Relaxed point defects in Al2CO (R-3m)

Each is one defect in a periodic cell, named by the atoms that it adds and removes. Nearby atoms may have rearranged, and its site needn't be the most stable one. Unless it was free, the lattice is the bulk crystal's, which may come from another functional.

Tl in place of one Al atom (Al47C24O24Tl, charge -2), loosely relaxed in r2SCAN:
96
Lattice="-9.1875 -5.3044 0 -9.1875 5.3044 0 3.0625 -3.5363 -9.7519" pbc="T T T"
Al -3.078 -3.574 -9.676
Al -4.652 -0.878 -9.662
Al -1.552 -0.866 -9.611
O -3.116 -1.788 -9.326
O -6.19 -5.372 -8.866
O -9.198 -5.303 -8.851
O -7.747 -2.677 -8.865
O 1.619 -2.676 -8.855
O -13.783 -2.576 -8.857
O -10.685 -2.552 -8.86
O -9.131 -0.042 -8.863
O -3.047 -5.297 -8.848
O -12.174 -4.894 -8.762
O -1.163 -2.811 -8.765
O -6.13 0.003 -8.841
O -4.996 -2.893 -8.735
Al -9.187 -5.296 -6.967
Al -6.137 -5.307 -6.972
Al -3.05 -5.293 -6.965
Al -7.66 -2.671 -6.978
Al -4.638 -2.684 -6.989
Al -1.482 -2.671 -6.987
Al 1.543 -2.659 -6.966
Al -13.763 -2.63 -6.965
Al -10.713 -2.629 -6.977
Al -9.159 0.008 -6.969
Al -6.121 0.002 -6.952
Al -3.059 0.064 -6.98
C -7.664 -6.187 -6.209
C -12.233 -3.493 -6.161
C -9.195 -3.53 -6.195
C -3.056 -3.52 -6.229
C -13.777 -0.856 -6.215
C -10.7 -0.863 -6.192
C -7.65 -0.902 -6.212
C -4.576 -0.891 -6.25
C -1.535 -0.88 -6.223
C -9.159 1.755 -6.153
C -6.106 1.777 -6.209
C -6.153 -3.557 -6.134
Al -3.067 -1.758 -4.956
Al -10.722 -4.396 -4.908
Al -7.646 -4.427 -4.894
Al -4.595 -4.432 -4.909
Al -15.306 -1.806 -4.862
Al -12.224 -1.759 -4.913
Al -9.168 -1.762 -4.902
Al -6.129 -1.791 -4.924
Al 0 -1.757 -4.92
Al -10.693 0.892 -4.905
Al -7.62 0.919 -4.857
Al -4.623 0.924 -4.87
C -13.718 -2.609 -3.712
C -6.119 -0.061 -3.726
C -7.697 2.689 -3.696
C -9.19 -5.298 -3.624
C -6.121 -5.315 -3.582
C -7.654 -2.66 -3.61
C -4.588 -2.662 -3.637
C -10.697 -2.641 -3.616
C -1.532 -2.642 -3.636
C -12.231 0.012 -3.63
C -9.17 0.007 -3.577
C -3.066 0.011 -3.609
Al -4.602 -0.89 -2.856
Al -1.533 -0.879 -2.855
Al -12.243 1.779 -2.862
Al -12.243 -3.511 -2.839
Al -9.182 -3.534 -2.843
Al -6.118 -3.534 -2.844
Al -16.854 -0.892 -2.828
Al -13.755 -0.885 -2.837
Al -10.711 -0.879 -2.842
Al -7.629 -0.889 -2.836
Al -9.18 1.795 -2.837
Tl -6.099 1.773 -2.289
O -12.159 -3.536 -0.96
O -9.175 -3.544 -0.975
O -6.116 -3.509 -0.957
O -10.738 -0.892 -0.958
O -4.568 -0.931 -0.955
O -1.511 -0.889 -0.961
O -13.734 -0.798 -0.96
O -12.243 1.784 -0.988
O -7.667 -0.945 -0.945
O -16.876 -0.844 -0.932
O -9.249 1.786 -0.944
Al -9.157 -5.284 -0.028
Al -10.722 -2.689 -0.033
Al -7.68 -2.644 -0.032
Al -4.557 -2.625 -0.038
Al -9.281 -0.057 -0.034
Al -12.278 0.023 -0.041
Al -2.981 -0.024 -0.043
Al -15.291 0.096 -0.037
Al -10.729 2.63 -0.033

Tl in place of one Al atom (Al47C24O24Tl, charge -1, atomic moments summing to 0.6 μB), loosely relaxed in r2SCAN:
96
Lattice="-9.1875 -5.3044 0 -9.1875 5.3044 0 3.0625 -3.5363 -9.7519" pbc="T T T"
Al -10.69 -6.157 -9.635
Al -3.066 -3.58 -9.642
Al -4.639 -0.86 -9.622
O -6.16 -5.334 -8.855
O -7.704 -2.669 -8.851
O 1.566 -2.66 -8.85
O -10.698 -2.603 -8.851
O -9.166 -0.033 -8.856
O -9.186 -5.294 -8.828
O -3.055 -5.313 -8.83
O -12.232 -5.037 -8.757
O -4.824 -2.8 -8.753
O -1.314 -2.78 -8.756
O -13.788 -2.605 -8.849
O -6.143 0.004 -8.829
Al -6.136 -5.302 -6.967
Al -7.669 -2.666 -6.967
Al 1.53 -2.655 -6.961
Al -13.772 -2.635 -6.96
Al -10.714 -2.641 -6.966
Al -9.182 -0.004 -6.968
Al -9.187 -5.293 -6.949
Al -3.059 -5.302 -6.95
Al -4.627 -2.682 -6.948
Al -1.5 -2.674 -6.947
Al -6.133 -0.003 -6.944
Al -3.056 0.047 -6.947
C -7.663 -6.183 -6.201
C -12.237 -3.504 -6.163
C -9.197 -3.531 -6.174
C -3.062 -3.531 -6.197
C -13.786 -0.861 -6.203
C -10.712 -0.876 -6.178
C -7.666 -0.901 -6.204
C -4.58 -0.892 -6.234
C -1.534 -0.883 -6.197
C -9.173 1.749 -6.163
C -6.117 1.775 -6.209
C -6.153 -3.551 -6.142
Al -10.722 -4.396 -4.883
Al -7.655 -4.427 -4.882
Al -4.598 -4.44 -4.886
Al -15.315 -1.776 -4.9
Al -12.21 -1.755 -4.91
Al -9.176 -1.769 -4.889
Al -6.143 -1.821 -4.914
Al -3.072 -1.767 -4.914
Al -0.027 -1.745 -4.909
Al -10.701 0.883 -4.886
Al -7.66 0.894 -4.897
Al -4.605 0.904 -4.903
C -6.127 -0.103 -3.765
C -13.702 -2.601 -3.74
C -7.737 2.702 -3.731
C -9.202 -5.3 -3.606
C -6.127 -5.32 -3.575
C -7.659 -2.669 -3.594
C -4.595 -2.671 -3.616
C -10.705 -2.646 -3.593
C -1.543 -2.644 -3.614
C -12.236 0.004 -3.61
C -9.177 0.004 -3.573
C -3.076 0.007 -3.594
Al -12.255 -3.517 -2.828
Al -9.188 -3.537 -2.822
Al -6.124 -3.543 -2.821
Al -16.862 -0.893 -2.822
Al -13.765 -0.893 -2.829
Al -10.713 -0.881 -2.819
Al -7.638 -0.894 -2.83
Al -4.612 -0.895 -2.845
Al -1.544 -0.88 -2.829
Al -12.25 1.77 -2.84
Al -9.189 1.789 -2.826
Tl -6.123 1.756 -2.516
O -12.248 1.77 -0.961
O -12.23 -3.515 -0.929
O -9.188 -3.538 -0.948
O -6.12 -3.528 -0.936
O -16.873 -0.868 -0.921
O -13.752 -0.864 -0.933
O -10.727 -0.886 -0.936
O -7.65 -0.918 -0.93
O -4.597 -0.911 -0.939
O -1.532 -0.883 -0.938
O -9.217 1.785 -0.926
O -6.137 1.774 -0.167
Al -9.181 -5.29 -0.015
Al -10.718 -2.667 -0.02
Al -7.672 -2.649 -0.02
Al -4.577 -2.646 -0.029
Al -15.31 0.043 -0.009
Al -12.261 0.015 -0.027
Al -9.223 -0.022 -0.014
Al -3.036 -0.015 -0.012
Al -10.729 2.639 -0.022

Pd in place of one Al atom (Al47C24O24Pd, charge -3), loosely relaxed in r2SCAN:
96
Lattice="-9.1875 -5.3044 0 -9.1875 5.3044 0 3.0625 -3.5363 -9.7519" pbc="T T T"
Al -3.061 -3.535 -9.75
Al -7.66 -6.182 -9.728
Al -4.592 -6.182 -9.729
Al -12.244 -3.537 -9.733
Al -9.188 -3.538 -9.746
Al -6.123 -3.534 -9.749
Al -0.007 -3.537 -9.731
Al -10.721 -0.886 -9.747
Al -7.659 -0.889 -9.73
Al -4.589 -0.889 -9.732
Al -1.529 -0.885 -9.747
O -9.186 -5.279 -8.806
O -3.064 -5.279 -8.813
O -10.697 -2.671 -8.81
O -7.678 -2.665 -8.81
O -4.569 -2.664 -8.814
O -1.555 -2.667 -8.81
O -13.524 -2.505 -8.807
O 1.271 -2.503 -8.805
O -6.123 -0.299 -8.806
O -6.123 -5.184 -8.745
O -9.294 -0.058 -8.748
O -2.958 -0.063 -8.747
Al -13.765 -2.644 -7.011
Al 1.515 -2.644 -7.007
Al -6.123 -0.016 -7.009
Al -9.18 -5.304 -6.933
Al -6.125 -5.278 -6.917
Al -3.07 -5.305 -6.943
Al -10.724 -2.658 -6.939
Al -1.526 -2.658 -6.939
Al -7.657 -2.644 -6.939
Al -4.593 -2.645 -6.945
Al -9.208 -0.009 -6.922
Al -3.041 -0.01 -6.918
C -7.649 -6.187 -6.156
C -12.253 -3.538 -6.159
C -9.187 -3.53 -6.16
C -3.066 -3.536 -6.162
C -13.785 -0.883 -6.158
C -7.66 -0.875 -6.158
C -4.591 -0.881 -6.158
C -9.187 1.762 -6.158
C -6.122 1.77 -6.228
C -6.122 -3.511 -6.145
C -10.737 -0.889 -6.145
C -1.514 -0.894 -6.142
Al -10.721 -4.418 -4.851
Al -7.653 -4.415 -4.851
Al -4.594 -4.421 -4.858
Al -15.305 -1.782 -4.908
Al -12.256 -1.773 -4.876
Al -9.19 -1.761 -4.865
Al -6.129 -1.757 -4.876
Al -3.068 -1.776 -4.865
Al 0.008 -1.779 -4.869
Al -10.725 0.885 -4.857
Al -7.647 0.891 -4.902
Al -4.596 0.883 -4.9
C -9.185 -5.307 -3.64
C -6.11 -5.296 -3.601
C -13.792 -2.652 -3.595
C -1.533 -2.674 -3.596
C -10.734 -2.647 -3.597
C -7.646 -2.641 -3.597
C -4.583 -2.648 -3.575
C -12.254 -0.001 -3.579
C -9.192 -0.013 -3.581
C -6.124 0.001 -3.599
C -3.075 0.002 -3.602
C -7.65 2.631 -3.615
Al -12.257 -3.539 -2.807
Al -9.189 -3.477 -2.767
Al -6.124 -3.533 -2.801
Al -16.787 -0.919 -2.781
Al -13.784 -0.886 -2.794
Al -10.726 -0.885 -2.789
Al -7.653 -0.877 -2.795
Al -4.596 -0.877 -2.795
Al -1.58 -0.917 -2.773
Al -12.249 1.763 -2.782
Al -9.182 1.763 -2.807
Al -6.125 1.763 -2.799
Pd -9.183 -5.307 -1.254
O -12.321 -3.496 -0.958
O -6.055 -3.495 -0.955
O -9.189 -3.001 -0.956
O -16.377 -1.155 -0.962
O -1.992 -1.151 -0.958
O -9.182 1.69 -0.958
O -13.715 -0.885 -0.919
O -4.661 -0.881 -0.92
O -10.753 -0.827 -0.915
O -7.62 -0.826 -0.92
O -12.28 1.711 -0.912
O -6.09 1.71 -0.921

Pd in place of one Al atom (Al47C24O24Pd, charge -1), loosely relaxed in r2SCAN:
96
Lattice="-9.1875 -5.3044 0 -9.1875 5.3044 0 3.0625 -3.5363 -9.7519" pbc="T T T"
Al -10.724 -6.156 -9.747
O -9.129 -5.258 -8.868
O -3.039 -5.334 -8.937
O -10.73 -2.619 -8.944
O -9.215 -0.019 -8.937
O -6.107 -5.327 -8.832
O -13.951 -2.742 -8.754
O -7.489 -2.746 -8.756
O -4.568 -2.662 -8.822
O 1.486 -2.652 -8.835
O -1.546 -2.496 -8.754
O -6.144 -0.036 -8.829
O -3.095 0.024 -8.83
Al -9.12 -5.257 -7.003
Al -6.12 -5.313 -6.964
Al -3.046 -5.348 -7.04
Al -10.722 -2.652 -7.027
Al 1.508 -2.646 -6.96
Al -9.219 0.009 -7.023
Al -6.157 0.024 -6.972
Al -13.82 -2.698 -6.942
Al -7.627 -2.671 -6.948
Al -4.602 -2.665 -6.941
Al -1.548 -2.581 -6.917
Al -3.044 -0.018 -6.936
C -1.437 -0.797 -6.269
C -7.635 -6.181 -6.178
C -3.072 -3.588 -6.205
C -12.251 -3.532 -6.202
C -9.179 -3.504 -6.205
C -13.769 -0.911 -6.233
C -10.721 -0.889 -6.217
C -7.688 -0.873 -6.232
C -4.641 -0.878 -6.18
C -9.208 1.765 -6.198
C -6.163 1.76 -6.153
C -6.098 -3.546 -6.092
Al -4.562 -4.595 -4.984
Al -6.255 -1.67 -4.963
Al -10.712 -4.441 -4.94
Al -7.63 -4.421 -4.859
Al -15.337 -1.784 -4.887
Al -12.242 -1.793 -4.925
Al -9.204 -1.768 -4.933
Al -0.034 -1.728 -4.914
Al -10.737 0.889 -4.907
Al -7.691 0.897 -4.903
Al -4.606 0.853 -4.858
Pd -3.235 -1.865 -4.799
C -9.182 -5.3 -3.6
C -6.107 -5.293 -3.615
C -13.795 -2.663 -3.607
C -10.726 -2.653 -3.625
C -7.622 -2.655 -3.628
C -1.543 -2.669 -3.607
C -12.273 0.022 -3.632
C -9.189 -0.008 -3.611
C -6.118 -0.043 -3.615
C -3.095 -0.004 -3.594
C -7.664 2.647 -3.599
Al -12.258 -3.53 -2.822
Al -9.189 -3.527 -2.833
Al -16.843 -0.889 -2.812
Al -13.782 -0.885 -2.809
Al -10.728 -0.879 -2.839
Al -7.656 -0.897 -2.81
Al -1.542 -0.885 -2.825
Al -6.133 1.747 -2.814
Al -9.193 1.759 -2.821
Al -4.598 -0.881 -2.661
Al -12.235 1.758 -2.676
Al -6.179 -3.578 -2.648
C -4.623 -2.684 -2.136
O -10.655 -0.94 -0.963
O -6.654 -3.841 -0.918
O -12.23 -3.463 -0.94
O -9.289 -3.537 -0.946
O -16.905 -0.962 -0.935
O -13.783 -0.918 -0.939
O -7.678 -0.874 -0.941
O -1.504 -0.875 -0.945
O -4.599 -0.364 -0.894
O -11.78 1.5 -0.9
O -9.106 1.753 -0.94
O -6.16 1.834 -0.933
Al -4.573 -2.646 -0.199
Al -10.724 -2.645 -0.05
Al -7.729 -2.707 -0.007
Al -15.399 -0.036 -0.003
Al -12.178 -0.032 -0.027
Al -9.156 -0.019 -0.026
Al -0.038 -0.013 -0.024
Al -6.116 0.075 -0.002
Al -3.084 0.083 -0.002
Al -10.652 2.606 -0.013
Al -7.657 2.647 -0.031

Pd in place of one Al atom (Al47C24O24Pd, charge +1), loosely relaxed in r2SCAN:
96
Lattice="-9.1875 -5.3044 0 -9.1875 5.3044 0 3.0625 -3.5363 -9.7519" pbc="T T T"
Al -7.653 -6.192 -9.743
Al -4.596 -6.186 -9.744
Al -15.307 -3.534 -9.741
Al -12.247 -3.535 -9.746
Al -9.189 -3.538 -9.742
Al -6.13 -3.539 -9.747
Al -3.065 -3.536 -9.742
Al 0.003 -3.538 -9.746
Al -10.717 -0.885 -9.743
Al -7.655 -0.888 -9.742
Al -4.593 -0.881 -9.745
Al -1.533 -0.884 -9.743
O -9.194 -5.314 -8.819
O -6.127 -5.306 -8.824
O -3.065 -5.3 -8.818
O -10.722 -2.653 -8.823
O -7.655 -2.658 -8.825
O -4.606 -2.653 -8.829
O -1.524 -2.655 -8.827
O 1.532 -2.654 -8.825
O -13.775 -2.648 -8.826
O -9.186 -0.001 -8.829
O -6.115 -0.006 -8.817
O -3.063 0.006 -8.824
Al -4.614 -2.66 -6.952
Al -1.512 -2.661 -6.951
Al -9.169 -5.292 -6.943
Al -6.128 -5.304 -6.943
Al -3.064 -5.324 -6.943
Al -7.655 -2.655 -6.944
Al 1.532 -2.654 -6.944
Al -13.777 -2.647 -6.943
Al -10.721 -2.647 -6.942
Al -9.184 0.002 -6.945
Al -6.142 0.013 -6.942
Al -3.063 0.022 -6.949
C -7.657 -6.191 -6.163
C -9.189 -3.532 -6.165
C -3.063 -3.543 -6.174
C -13.783 -0.88 -6.158
C -10.716 -0.878 -6.161
C -7.657 -0.886 -6.167
C -4.605 -0.877 -6.166
C -1.521 -0.877 -6.168
C -6.122 1.774 -6.168
C -12.249 -3.529 -6.147
C -6.128 -3.539 -6.147
C -9.183 1.767 -6.148
Al -10.704 -4.402 -4.867
Al -7.654 -4.421 -4.868
Al -4.605 -4.443 -4.867
Al -15.314 -1.769 -4.867
Al -12.249 -1.769 -4.867
Al -9.185 -1.768 -4.868
Al -6.147 -1.768 -4.869
Pd -3.064 -1.767 -4.871
Al 0.022 -1.767 -4.868
Al -10.707 0.862 -4.868
Al -7.658 0.885 -4.87
Al -4.607 0.903 -4.868
C -9.179 -5.303 -3.587
C -6.122 -5.31 -3.57
C -13.783 -2.66 -3.574
C -10.715 -2.658 -3.576
C -7.654 -2.652 -3.573
C -4.604 -2.66 -3.566
C -1.521 -2.659 -3.569
C -12.249 -0.01 -3.586
C -9.19 -0.005 -3.569
C -6.134 0.002 -3.588
C -3.063 0.006 -3.56
C -7.656 2.653 -3.569
Al -6.142 -3.551 -2.792
Al -12.248 -3.517 -2.792
Al -9.183 -3.538 -2.792
Al -16.842 -0.883 -2.791
Al -13.778 -0.89 -2.792
Al -10.721 -0.891 -2.791
Al -7.659 -0.884 -2.791
Al -4.616 -0.874 -2.786
Al -1.509 -0.874 -2.785
Al -12.25 1.743 -2.785
Al -9.171 1.755 -2.793
Al -6.129 1.766 -2.79
O -12.248 -3.542 -0.917
O -9.184 -3.536 -0.912
O -6.117 -3.527 -0.916
O -16.844 -0.88 -0.909
O -13.776 -0.886 -0.911
O -10.724 -0.89 -0.909
O -7.656 -0.884 -0.91
O -4.6 -0.883 -0.909
O -1.519 -0.885 -0.907
O -12.249 1.762 -0.91
O -9.197 1.774 -0.917
O -6.126 1.768 -0.906

Pd in place of one Al atom (Al47C24O24Pd, charge -2, atomic moments summing to 0.8 μB), loosely relaxed in r2SCAN:
96
Lattice="-9.1875 -5.3044 0 -9.1875 5.3044 0 3.0625 -3.5363 -9.7519" pbc="T T T"
Al -10.722 -6.147 -9.745
Al -3.047 -3.46 -9.749
O -3.039 -5.376 -8.964
O -9.134 -5.245 -8.851
O -10.734 -2.628 -8.938
O -9.221 -0.017 -8.932
O -6.169 -0.019 -8.85
O -6.105 -5.33 -8.835
O -13.949 -2.751 -8.755
O -7.491 -2.748 -8.754
O -4.56 -2.668 -8.835
O 1.483 -2.644 -8.833
O -1.537 -2.483 -8.753
O -3.084 0.025 -8.832
Al -3.044 -5.384 -7.064
Al -9.138 -5.264 -6.978
Al -6.12 -5.315 -6.963
Al -10.721 -2.669 -7.013
Al 1.496 -2.64 -6.952
Al -9.231 0.008 -7.013
Al -6.187 0.04 -6.992
Al -13.827 -2.709 -6.935
Al -7.627 -2.671 -6.945
Al -4.585 -2.657 -6.948
Al -1.565 -2.589 -6.913
Al -3.059 -0.03 -6.927
C -3.067 -3.638 -6.296
C -4.679 -0.852 -6.263
C -7.641 -6.179 -6.179
C -12.255 -3.539 -6.195
C -9.178 -3.511 -6.197
C -13.774 -0.922 -6.232
C -10.723 -0.908 -6.214
C -7.701 -0.873 -6.227
C -1.457 -0.81 -6.237
C -9.215 1.765 -6.191
C -6.177 1.767 -6.151
C -6.096 -3.547 -6.114
Al -4.537 -4.565 -5.011
Al -6.216 -1.665 -4.986
Al -10.739 -4.456 -4.908
Al -7.626 -4.42 -4.865
Al -15.329 -1.782 -4.888
Al -12.242 -1.789 -4.924
Al -9.203 -1.765 -4.931
Al -0.056 -1.747 -4.887
Al -4.588 0.83 -4.854
Al -10.752 0.914 -4.901
Al -7.688 0.895 -4.902
Pd -3.31 -1.912 -4.792
C -9.183 -5.303 -3.591
C -6.105 -5.284 -3.625
C -7.612 -2.661 -3.635
C -13.788 -2.64 -3.609
C -10.716 -2.636 -3.623
C -12.266 0.031 -3.636
C -9.172 -0.013 -3.611
C -6.107 -0.041 -3.618
C -7.646 2.646 -3.602
C -1.499 -2.689 -3.55
C -3.086 0.053 -3.54
Al -12.255 -3.495 -2.803
Al -9.187 -3.527 -2.838
Al -16.841 -0.89 -2.817
Al -13.78 -0.865 -2.82
Al -10.718 -0.866 -2.842
Al -7.639 -0.906 -2.821
Al -1.566 -0.894 -2.836
Al -9.163 1.747 -2.804
Al -6.114 1.751 -2.822
Al -6.168 -3.575 -2.654
Al -4.575 -0.88 -2.668
Al -12.23 1.778 -2.682
C -4.624 -2.68 -2.104
O -10.654 -0.935 -0.958
O -6.674 -3.866 -0.937
O -9.293 -3.538 -0.945
O -12.233 -3.432 -0.922
O -16.904 -0.973 -0.936
O -13.779 -0.91 -0.942
O -7.675 -0.883 -0.946
O -1.523 -0.864 -0.943
O -4.598 -0.355 -0.891
O -11.783 1.502 -0.893
O -9.092 1.742 -0.924
O -6.152 1.838 -0.936
Al -4.565 -2.647 -0.181
Al -7.726 -2.716 -0.021
Al -10.723 -2.636 -0.04
Al -15.399 -0.041 -0.006
Al -12.175 -0.026 -0.018
Al -9.15 -0.018 -0.022
Al -0.044 -0.015 -0.031
Al -3.082 0.094 -0.009
Al -10.654 2.614 -0.026
Al -7.652 2.644 -0.025

Pd in place of one Al atom (Al47C24O24Pd, atomic moments summing to 0.8 μB), loosely relaxed in r2SCAN:
96
Lattice="-9.1875 -5.3044 0 -9.1875 5.3044 0 3.0625 -3.5363 -9.7519" pbc="T T T"
Al 3.055 -3.532 -9.75
Al -7.654 -6.187 -9.745
Al -4.596 -6.191 -9.741
Al -12.252 -3.539 -9.745
Al -9.185 -3.534 -9.743
Al -6.117 -3.541 -9.737
Al -3.061 -3.539 -9.74
Al -0.001 -3.535 -9.747
Al -10.718 -0.887 -9.743
Al -4.591 -0.884 -9.727
Al -1.532 -0.882 -9.744
O -9.183 -5.305 -8.828
O -6.121 -5.305 -8.823
O -3.061 -5.308 -8.82
O -13.786 -2.653 -8.826
O -10.725 -2.656 -8.824
O -7.653 -2.656 -8.825
O -4.583 -2.67 -8.824
O -1.521 -2.655 -8.826
O 1.524 -2.643 -8.823
O -9.194 0.005 -8.826
O -6.153 0.016 -8.846
O -3.061 0.004 -8.835
Al -6.185 0.036 -6.971
Al -9.166 -5.29 -6.944
Al -6.121 -5.297 -6.934
Al -3.062 -5.319 -6.936
Al -10.726 -2.652 -6.939
Al -1.518 -2.653 -6.941
Al -13.784 -2.648 -6.939
Al -7.658 -2.646 -6.94
Al -4.603 -2.64 -6.941
Al 1.524 -2.636 -6.934
Al -9.203 0.005 -6.936
Al -3.077 0.003 -6.945
C -4.667 -0.839 -6.267
C -7.652 -6.177 -6.158
C -12.255 -3.533 -6.155
C -9.189 -3.528 -6.164
C -6.128 -3.529 -6.15
C -3.061 -3.549 -6.174
C -13.782 -0.879 -6.157
C -10.724 -0.883 -6.157
C -7.678 -0.878 -6.162
C -1.509 -0.866 -6.194
C -6.136 1.788 -6.162
C -9.185 1.772 -6.143
Al -10.716 -4.421 -4.875
Al -7.657 -4.421 -4.868
Al -4.596 -4.42 -4.861
Al -15.316 -1.77 -4.866
Al -12.25 -1.768 -4.867
Al -9.184 -1.767 -4.87
Al -6.126 -1.756 -4.888
Pd -3.062 -1.769 -4.867
Al -7.656 0.883 -4.866
Al -4.608 0.877 -4.892
Al 0.003 -1.782 -4.848
Al -10.703 0.889 -4.843
C -9.185 -5.313 -3.586
C -6.123 -5.313 -3.572
C -13.777 -2.654 -3.578
C -10.718 -2.659 -3.578
C -7.661 -2.664 -3.577
C -12.245 -0.003 -3.58
C -9.176 -0.02 -3.572
C -6.126 -0.006 -3.592
C -3.062 0.012 -3.561
C -7.634 2.646 -3.572
C -4.615 -2.672 -3.541
C -1.455 -2.699 -3.468
Al -6.146 -3.552 -2.793
Al -12.25 -3.522 -2.799
Al -9.192 -3.545 -2.801
Al -16.842 -0.89 -2.797
Al -13.774 -0.884 -2.797
Al -10.716 -0.889 -2.797
Al -7.648 -0.9 -2.801
Al -4.605 -0.885 -2.795
Al -1.522 -0.898 -2.794
Al -9.125 1.731 -2.761
Al -12.234 1.765 -2.79
Al -6.11 1.761 -2.799
O -12.251 -3.534 -0.915
O -9.191 -3.537 -0.913
O -6.129 -3.537 -0.908
O -16.847 -0.882 -0.911
O -13.774 -0.882 -0.913
O -10.713 -0.885 -0.91
O -7.648 -0.895 -0.913
O -4.604 -0.883 -0.909
O -1.542 -0.867 -0.911
O -12.251 1.764 -0.9
O -9.158 1.752 -0.886
O -6.118 1.762 -0.909
Al -10.719 2.652 -0.007

Cu in place of one Al atom (Al47C24CuO24, charge -2), relaxed in r2SCAN:
96
Lattice="-9.1875 -5.3044 0 -9.1875 5.3044 0 3.0625 -3.5363 -9.7519" pbc="T T T"
Al -7.66 -6.199 -9.732
Al -4.59 -6.199 -9.735
Al -12.256 -3.529 -9.736
Al -9.187 -3.536 -9.748
Al 0.009 -3.525 -9.734
Al -7.644 -0.881 -9.736
Al -4.604 -0.884 -9.737
O -9.201 -5.277 -8.82
O -3.051 -5.279 -8.828
O -6.127 -5.243 -8.783
O -10.688 -2.659 -8.824
O -7.674 -2.677 -8.824
O -4.575 -2.677 -8.828
O -1.562 -2.653 -8.824
O -13.529 -2.509 -8.799
O 1.277 -2.502 -8.792
O -6.124 -0.294 -8.798
O -9.243 -0.03 -8.79
O -3.006 -0.035 -8.784
Al -3.067 -5.304 -6.954
Al -13.767 -2.644 -7.002
Al -4.592 -2.649 -6.953
Al 1.515 -2.642 -6.994
Al -6.124 -0.014 -7.003
Al -9.184 -5.302 -6.939
Al -6.128 -5.292 -6.931
Al -10.719 -2.657 -6.947
Al -7.658 -2.651 -6.947
Al -1.529 -2.653 -6.946
Al -9.197 -0.004 -6.94
Al -3.05 -0.004 -6.931
C -12.248 -3.536 -6.161
C -6.123 -3.521 -6.159
C -3.064 -3.535 -6.167
C -13.783 -0.879 -6.163
C -10.729 -0.887 -6.163
C -7.66 -0.882 -6.163
C -4.59 -0.883 -6.162
C -9.191 1.764 -6.16
C -6.124 1.77 -6.222
C -7.657 -6.182 -6.143
C -9.187 -3.536 -6.149
C -1.519 -0.887 -6.143
Al -10.728 -4.414 -4.857
Al -7.648 -4.415 -4.857
Al -4.59 -4.421 -4.873
Al -15.308 -1.778 -4.906
Al -12.257 -1.769 -4.886
Al -9.187 -1.764 -4.874
Al -6.124 -1.758 -4.886
Al -3.068 -1.772 -4.873
Al 0.006 -1.784 -4.869
Al -10.722 0.882 -4.874
Al -7.649 0.885 -4.908
Al -4.599 0.886 -4.907
C -6.118 -5.296 -3.599
C -10.731 -2.653 -3.596
C -7.646 -2.651 -3.596
C -1.526 -2.666 -3.596
C -13.796 -2.649 -3.602
C -4.581 -2.646 -3.587
C -12.253 -0.002 -3.581
C -9.19 -0.018 -3.591
C -6.125 0 -3.597
C -3.068 0.006 -3.6
C -7.657 2.636 -3.611
C -9.186 -5.307 -3.513
Al -12.267 -3.532 -2.814
Al -9.188 -3.491 -2.784
Al -6.112 -3.529 -2.809
Al -16.8 -0.913 -2.792
Al -13.788 -0.883 -2.803
Al -10.725 -0.89 -2.799
Al -7.653 -0.885 -2.804
Al -4.591 -0.875 -2.804
Al -1.569 -0.909 -2.786
Al -12.244 1.767 -2.797
Al -9.184 1.75 -2.815
Al -6.13 1.765 -2.807
O -12.311 -3.498 -0.96
O -6.062 -3.502 -0.957
O -9.188 -3.232 -0.956
O -16.58 -1.038 -0.959
O -1.79 -1.031 -0.956
O -9.186 1.698 -0.962
O -13.753 -0.88 -0.924
O -10.739 -0.866 -0.921
O -7.638 -0.865 -0.925
O -4.619 -0.872 -0.925
O -12.255 1.745 -0.921
O -6.117 1.741 -0.927
Cu -9.18 -5.307 -0.792
Al -4.588 -2.648 -0.001
Al -9.188 -0.007 -0.001
Al -6.125 -0.001 0
Al -4.6 2.655 0.001
